Relaxed structures from a DFT study of the Σ3 (77-2)/(1 1 10)[1-10] asymmetric tilt grain boundary in bcc Mo

They can include metastable forms and reference structures, such as a clean host or a free molecule. Learned potentials proposed many of the starting structures, and made any amorphous part.

One form of the boundary (Mo85), relaxed in r2SCAN:
85
Lattice="4.4559 0 0 0 11.2505 -0.0081 2.2279 3.3397 26.8754" pbc="T T T"
Mo 3.342 6.394 0.159
Mo 1.114 7.939 0.477
Mo 3.342 9.488 0.791
Mo 1.114 11.036 1.085
Mo 3.342 1.327 1.404
Mo 1.114 2.876 1.715
Mo 3.342 4.421 2.011
Mo 1.114 5.961 2.358
Mo 3.342 7.5 2.658
Mo 1.114 9.031 2.969
Mo 3.342 10.583 3.27
Mo 1.114 0.888 3.568
Mo 3.342 2.401 3.88
Mo 1.114 3.97 4.206
Mo 3.342 5.554 4.485
Mo 1.114 7.036 4.862
Mo 3.342 8.564 5.209
Mo 1.114 10.219 5.34
Mo 3.342 11.665 5.79
Mo 1.114 1.908 6.119
Mo 3.342 3.702 6.188
Mo 3.342 6.457 7.142
Mo 1.114 8.505 7.106
Mo 1.114 4.245 7.551
Mo 3.342 1.984 7.978
Mo 1.114 11.078 8.091
Mo 3.342 8.845 8.462
Mo 1.114 6.594 8.758
Mo 3.342 4.44 9.082
Mo 1.114 2.222 9.384
Mo 3.342 11.239 9.657
Mo 1.114 9.063 10.018
Mo 3.342 6.858 10.316
Mo 1.114 4.644 10.642
Mo 3.342 2.436 10.976
Mo 1.114 11.472 11.259
Mo 3.342 9.274 11.555
Mo 1.114 7.069 11.868
Mo 3.342 4.864 12.206
Mo 1.114 2.652 12.499
Mo 3.342 11.691 12.79
Mo 1.114 9.496 13.126
Mo 3.342 7.285 13.439
Mo 5.57 5.074 13.752
Mo 3.342 2.88 14.087
Mo 5.57 11.919 14.379
Mo 3.342 9.707 14.672
Mo 5.57 7.502 15.01
Mo 3.342 5.297 15.322
Mo 5.57 3.099 15.619
Mo 3.342 12.135 15.902
Mo 5.57 9.927 16.236
Mo 3.342 7.713 16.562
Mo 5.57 5.508 16.859
Mo 3.342 3.332 17.221
Mo 5.57 12.349 17.494
Mo 3.342 10.131 17.796
Mo 5.57 7.977 18.12
Mo 3.342 5.726 18.416
Mo 5.57 3.493 18.786
Mo 3.342 12.587 18.9
Mo 5.57 10.326 19.326
Mo 3.342 8.114 19.736
Mo 5.57 6.066 19.772
Mo 3.342 10.869 20.69
Mo 5.57 12.663 20.759
Mo 3.342 2.906 21.087
Mo 5.57 4.352 21.537
Mo 3.342 6.007 21.669
Mo 5.57 7.535 22.016
Mo 3.342 9.017 22.392
Mo 5.57 10.601 22.671
Mo 3.342 12.17 22.998
Mo 5.57 13.683 23.31
Mo 3.342 3.988 23.608
Mo 5.57 5.54 23.908
Mo 3.342 7.071 24.22
Mo 5.57 8.61 24.52
Mo 3.342 10.15 24.867
Mo 5.57 11.695 25.163
Mo 3.342 13.244 25.474
Mo 5.57 3.535 25.792
Mo 3.342 5.083 26.087
Mo 5.57 6.632 26.401
Mo 3.342 8.177 26.719

One form of the boundary (Mo164), relaxed in r2SCAN:
164
Lattice="8.9117 0 0.0008 4.4559 11.2505 0.0034 2.2256 0.5086 25.9521" pbc="T T T"
Mo 1.111 0.773 0.179
Mo 5.573 0.769 0.176
Mo 3.337 2.316 0.49
Mo 7.803 2.315 0.494
Mo 5.57 3.865 0.788
Mo 10.026 3.858 0.797
Mo 3.333 5.401 1.099
Mo 7.807 5.402 1.095
Mo 5.568 6.961 1.382
Mo 10.028 6.953 1.384
Mo 7.794 8.504 1.672
Mo 12.258 8.505 1.671
Mo 10.027 10.048 2.018
Mo 5.569 10.058 2.03
Mo 3.323 0.334 2.359
Mo 7.817 0.334 2.358
Mo 5.569 1.864 2.65
Mo 1.115 1.872 2.706
Mo 3.316 3.405 2.995
Mo 7.824 3.405 2.995
Mo 10.025 4.935 3.316
Mo 5.571 4.978 3.258
Mo 3.341 6.485 3.534
Mo 7.799 6.488 3.533
Mo 10.027 8.062 3.846
Mo 5.57 8.076 3.856
Mo 7.8 9.657 4.129
Mo 12.253 9.658 4.129
Mo 10.026 11.134 4.538
Mo 5.571 11.105 4.759
Mo 3.32 1.402 4.863
Mo 7.821 1.402 4.862
Mo 5.57 3.077 5.006
Mo 10.027 2.892 5.278
Mo 3.318 4.467 5.521
Mo 7.823 4.464 5.523
Mo 5.571 6.035 5.756
Mo 10.026 6.03 5.751
Mo 7.809 7.836 5.784
Mo 12.243 7.838 5.785
Mo 5.57 1.406 6.732
Mo 7.794 10.645 6.744
Mo 12.258 10.645 6.744
Mo 10.026 8.442 7.123
Mo 5.57 8.478 7.095
Mo 3.353 6.2 7.589
Mo 7.787 6.199 7.589
Mo 5.571 4.027 7.686
Mo 10.026 4.095 7.664
Mo 3.223 1.856 7.835
Mo 7.918 1.857 7.835
Mo 5.571 10.874 8.201
Mo 10.026 10.808 8.342
Mo 12.259 8.671 8.65
Mo 7.794 8.671 8.65
Mo 5.57 6.447 8.974
Mo 10.027 6.451 8.975
Mo 3.348 4.198 9.206
Mo 7.793 4.199 9.207
Mo 10.026 2.029 9.458
Mo 5.57 2.023 9.552
Mo 7.78 11.086 9.848
Mo 12.273 11.087 9.848
Mo 5.57 8.886 10.181
Mo 10.026 8.872 10.211
Mo 7.792 6.667 10.547
Mo 12.26 6.668 10.547
Mo 5.57 4.436 10.793
Mo 10.026 4.44 10.796
Mo 3.335 2.236 11.059
Mo 7.805 2.236 11.059
Mo 5.57 11.299 11.386
Mo 10.026 11.294 11.409
Mo 7.793 9.105 11.759
Mo 12.258 9.105 11.759
Mo 5.57 6.883 12.054
Mo 10.026 6.885 12.058
Mo 3.342 4.658 12.321
Mo 7.798 4.658 12.321
Mo 5.57 2.456 12.64
Mo 10.026 2.456 12.635
Mo 3.34 0.257 12.976
Mo 7.8 0.258 12.972
Mo 5.57 9.31 13.317
Mo 10.026 9.31 13.312
Mo 7.797 7.108 13.631
Mo 12.254 7.108 13.631
Mo 5.57 4.881 13.893
Mo 10.025 4.883 13.898
Mo 3.337 2.661 14.192
Mo 7.802 2.661 14.192
Mo 5.57 0.472 14.543
Mo 10.026 0.467 14.565
Mo 7.791 9.53 14.893
Mo 12.26 9.53 14.893
Mo 5.569 7.326 15.156
Mo 10.026 7.33 15.159
Mo 3.335 5.098 15.405
Mo 7.804 5.099 15.404
Mo 5.57 2.894 15.741
Mo 10.025 2.88 15.77
Mo 3.323 0.679 16.103
Mo 7.816 0.68 16.103
Mo 10.025 9.743 16.4
Mo 5.57 9.737 16.493
Mo 7.803 7.567 16.745
Mo 12.247 7.568 16.745
Mo 5.569 5.315 16.976
Mo 10.025 5.319 16.978
Mo 3.337 3.095 17.302
Mo 7.802 3.095 17.302
Mo 5.569 0.958 17.61
Mo 10.025 0.892 17.751
Mo 7.678 9.909 18.117
Mo 12.372 9.91 18.117
Mo 5.569 7.671 18.288
Mo 10.025 7.739 18.266
Mo 7.808 5.567 18.363
Mo 12.242 5.566 18.363
Mo 5.569 3.324 18.829
Mo 10.025 3.288 18.857
Mo 3.338 1.121 19.208
Mo 7.801 1.121 19.208
Mo 10.025 10.36 19.22
Mo 3.353 3.928 20.167
Mo 7.786 3.93 20.167
Mo 5.57 5.736 20.201
Mo 10.025 5.731 20.196
Mo 7.773 7.302 20.428
Mo 12.278 7.299 20.431
Mo 5.569 8.874 20.673
Mo 10.026 8.689 20.946
Mo 7.775 10.364 21.09
Mo 12.276 10.364 21.088
Mo 10.025 0.661 21.193
Mo 5.569 0.632 21.414
Mo 3.343 2.108 21.823
Mo 7.795 2.109 21.822
Mo 5.569 3.704 22.106
Mo 10.026 3.69 22.095
Mo 7.796 5.278 22.418
Mo 12.255 5.281 22.417
Mo 5.57 6.831 22.635
Mo 10.025 6.788 22.694
Mo 7.771 8.36 22.957
Mo 12.28 8.361 22.957
Mo 14.481 9.894 23.245
Mo 10.027 9.902 23.302
Mo 7.779 11.432 23.594
Mo 12.273 11.432 23.593
Mo 5.569 1.718 23.933
Mo 10.026 1.708 23.922
Mo 3.338 3.261 24.281
Mo 7.802 3.262 24.279
Mo 5.568 4.813 24.567
Mo 10.027 4.805 24.57
Mo 7.789 6.364 24.857
Mo 12.262 6.365 24.853
Mo 5.57 7.908 25.155
Mo 10.026 7.901 25.163
Mo 7.793 9.451 25.458
Mo 12.259 9.45 25.462
Mo 10.023 10.997 25.776
Mo 14.485 10.993 25.773

One form of the boundary (Mo84), relaxed in r2SCAN:
84
Lattice="4.4559 0 0 0 11.2505 -0.0059 0 -1.9707 26.5976" pbc="T T T"
Mo 0 0 0
Mo 2.228 1.549 0.35
Mo 0 3.098 0.659
Mo 2.228 4.633 0.964
Mo 0 6.168 1.25
Mo 2.228 7.723 1.517
Mo 0 9.271 1.811
Mo 2.228 10.827 2.16
Mo 0 1.121 2.516
Mo 2.228 2.652 2.87
Mo 0 4.167 3.186
Mo 2.228 5.71 3.47
Mo 0 7.252 3.664
Mo 2.228 8.853 3.971
Mo 0 10.455 4.237
Mo 2.228 0.645 4.829
Mo 0 2.197 5.022
Mo 2.228 3.685 5.422
Mo 0 5.211 5.702
Mo 2.228 6.841 5.869
Mo 0 8.667 5.857
Mo 0 0.287 6.796
Mo 2.228 9.387 7.121
Mo 0 7.093 7.664
Mo 0 2.843 7.787
Mo 2.228 4.966 7.757
Mo 2.228 0.599 8.195
Mo 0 9.624 8.663
Mo 2.228 7.398 9.04
Mo 0 5.145 9.279
Mo 2.228 2.971 9.449
Mo 0 0.8 9.809
Mo 2.228 9.847 10.187
Mo 0 7.625 10.59
Mo 2.228 5.392 10.846
Mo 0 3.187 11.072
Mo 2.228 0.999 11.351
Mo 0 10.054 11.745
Mo 2.228 7.84 12.111
Mo 0 5.626 12.385
Mo 2.228 3.417 12.623
Mo 0 1.216 12.935
Mo 2.228 10.258 13.292
Mo 0 8.05 13.661
Mo 2.228 5.849 13.974
Mo 0 3.64 14.211
Mo 2.228 1.426 14.485
Mo 0 -0.788 14.852
Mo 2.228 8.266 15.245
Mo 0 6.079 15.525
Mo 2.228 3.873 15.751
Mo 0 1.641 16.007
Mo 2.228 -0.581 16.41
Mo 0 8.466 16.788
Mo 2.228 6.295 17.147
Mo 0 4.121 17.317
Mo 2.228 1.868 17.556
Mo 0 -0.358 17.934
Mo 2.228 8.667 18.402
Mo 2.228 4.299 18.839
Mo 0 6.423 18.81
Mo 0 2.172 18.933
Mo 2.228 -0.121 19.476
Mo 0 8.979 19.801
Mo 0 0.599 20.739
Mo 2.228 2.425 20.728
Mo 0 4.055 20.894
Mo 2.228 5.581 21.174
Mo 0 7.069 21.575
Mo 2.228 8.621 21.768
Mo 0 -1.189 22.36
Mo 2.228 0.412 22.626
Mo 0 2.014 22.933
Mo 2.228 3.556 23.126
Mo 0 5.099 23.411
Mo 2.228 6.614 23.727
Mo 0 8.145 24.081
Mo 2.228 -1.561 24.436
Mo 0 -0.005 24.786
Mo 2.228 1.543 25.08
Mo 0 3.097 25.347
Mo 2.228 4.633 25.632
Mo 0 6.168 25.938
Mo 2.228 7.717 26.247

One form of the boundary (Mo84), relaxed in r2SCAN:
84
Lattice="4.4559 0 0 0 11.2505 0.0009 0 -5.7392 26.5953" pbc="T T T"
Mo 3.342 0.776 0.176
Mo 1.114 2.311 0.504
Mo 3.342 3.853 0.823
Mo 1.114 5.398 1.101
Mo 3.342 6.956 1.372
Mo 1.114 8.507 1.663
Mo 3.342 10.055 2.008
Mo 1.114 0.346 2.356
Mo 3.342 1.875 2.707
Mo 1.114 3.404 3.028
Mo 3.342 4.945 3.304
Mo 1.114 6.496 3.518
Mo 3.342 8.078 3.814
Mo 1.114 9.631 4.142
Mo 3.342 -0.114 4.596
Mo 1.114 1.431 4.865
Mo 3.342 2.935 5.266
Mo 1.114 4.468 5.499
Mo 3.342 6.069 5.719
Mo 1.114 7.762 5.808
Mo 3.342 9.098 6.421
Mo 1.114 -0.478 6.659
Mo 1.114 2.145 7.636
Mo 3.342 4.163 7.595
Mo 1.114 6.181 7.585
Mo 3.342 -0.072 8.103
Mo 1.114 8.851 8.473
Mo 3.342 6.629 8.871
Mo 1.114 4.343 9.198
Mo 3.342 2.205 9.346
Mo 1.114 0.022 9.649
Mo 3.342 9.074 9.923
Mo 1.114 6.865 10.426
Mo 3.342 4.623 10.702
Mo 1.114 2.409 10.954
Mo 3.342 0.222 11.223
Mo 1.114 -1.971 11.565
Mo 3.342 7.067 11.922
Mo 1.114 4.853 12.253
Mo 3.342 2.643 12.505
Mo 1.114 0.441 12.792
Mo 3.342 -1.769 13.08
Mo 1.114 7.282 13.516
Mo 3.342 5.072 13.803
Mo 1.114 2.871 14.091
Mo 3.342 0.661 14.343
Mo 1.114 -1.554 14.674
Mo 3.342 7.485 15.031
Mo 1.114 5.292 15.373
Mo 3.342 3.105 15.642
Mo 1.114 0.891 15.894
Mo 3.342 -1.352 16.17
Mo 1.114 -3.561 16.673
Mo 3.342 5.491 16.946
Mo 1.114 3.308 17.25
Mo 3.342 1.171 17.398
Mo 1.114 -1.115 17.724
Mo 3.342 -3.338 18.123
Mo 1.114 5.585 18.493
Mo 3.342 -0.667 19.011
Mo 1.114 1.351 19
Mo 3.342 3.369 18.959
Mo 3.342 5.992 19.937
Mo 1.114 -3.584 20.175
Mo 3.342 -2.249 20.788
Mo 1.114 -0.556 20.877
Mo 3.342 1.046 21.097
Mo 1.114 2.579 21.33
Mo 3.342 4.082 21.73
Mo 1.114 5.627 21.999
Mo 3.342 -4.117 22.453
Mo 1.114 -2.564 22.782
Mo 3.342 -0.983 23.078
Mo 1.114 0.569 23.292
Mo 3.342 2.109 23.568
Mo 1.114 3.639 23.888
Mo 3.342 5.168 24.24
Mo 1.114 -4.541 24.587
Mo 3.342 -2.993 24.932
Mo 1.114 -1.443 25.223
Mo 3.342 0.116 25.495
Mo 1.114 1.661 25.773
Mo 3.342 3.202 26.092
Mo 1.114 4.738 26.42
